Relaxed structures: SnF2O3S2

In SnF2O3S2, every F atom was replaced by Cl, Br or I. Each began in the structure of SnF2O3S2, and the atoms and the lattice relaxed within its symmetry.

SnF2O3S2 (P3121), relaxed in LDA (SIESTA):
{"group": "P3_121", "cell": {"a": 5.454, "c": 12.968}, "sites": [["F", "6c", 0.0404, 0.6163, 0.2756], ["O", "3a", 0, 0.8757, "2/3"], ["O", "6c", 0.158, 0.7875, 0.4893], ["S", "6c", 0.1072, 0.7591, 0.7749], ["Sn", "3a", 0, 0.2971, "2/3"]]}

SnCl2O3S2 (P3121), unstable to distortion according to a learned potential, relaxed in rev-vdW-DF2 (VASP):
{"group": "P3_121", "cell": {"a": 6.596, "c": 12.748}, "sites": [["Cl", "6c", 0.0472, 0.6408, 0.293], ["O", "3a", 0, 0.8564, "2/3"], ["O", "6c", 0.1328, 0.3852, 0.8439], ["S", "6c", 0.0016, 0.736, 0.5497], ["Sn", "3a", 0, 0.3892, "2/3"]]}

SnCl2O3S2 (P3121), unstable to distortion according to a learned potential, relaxed in LDA (SIESTA) (doubtful: it relaxed to a cell whose proportions differ from the given one's by over 8%):
{"group": "P3_121", "cell": {"a": 6.155, "c": 12.583}, "sites": [["Cl", "6c", 0.0158, 0.6016, 0.2921], ["O", "3a", 0, 0.8732, "2/3"], ["O", "6c", 0.1352, 0.3847, 0.8383], ["S", "6c", 0.0185, 0.7433, 0.7835], ["Sn", "3a", 0, 0.3705, "2/3"]]}

SnBr2O3S2 (P3121), unstable to distortion according to a learned potential, relaxed in rev-vdW-DF2 (VASP):
{"group": "P3_121", "cell": {"a": 6.769, "c": 13.168}, "sites": [["Br", "6c", 0.0311, 0.6334, 0.2961], ["O", "3a", 0, 0.8456, "2/3"], ["O", "6c", 0.139, 0.3886, 0.8486], ["S", "6c", 0.0059, 0.7348, 0.552], ["Sn", "3a", 0, 0.3942, "2/3"]]}

SnBr2O3S2 (P3121), unstable to distortion according to a learned potential, relaxed in LDA (SIESTA):
{"group": "P3_121", "cell": {"a": 6.404, "c": 12.607}, "sites": [["Br", "6c", 0.0014, 0.6056, 0.0358], ["O", "3a", 0, 0.862, "2/3"], ["O", "6c", 0.1317, 0.3875, 0.8423], ["S", "6c", 0.006, 0.7378, 0.7849], ["Sn", "3a", 0, 0.3811, "2/3"]]}

SnI2O3S2 (P3121), unstable to distortion according to a learned potential, relaxed in rev-vdW-DF2 (VASP):
{"group": "P3_121", "cell": {"a": 7.071, "c": 14.17}, "sites": [["I", "6c", 0.0007, 0.6338, 0.3011], ["O", "3a", 0, 0.8151, "2/3"], ["O", "6c", 0.1701, 0.4049, 0.857], ["S", "6c", 0.0045, 0.712, 0.5588], ["Sn", "3a", 0, 0.3907, "2/3"]]}
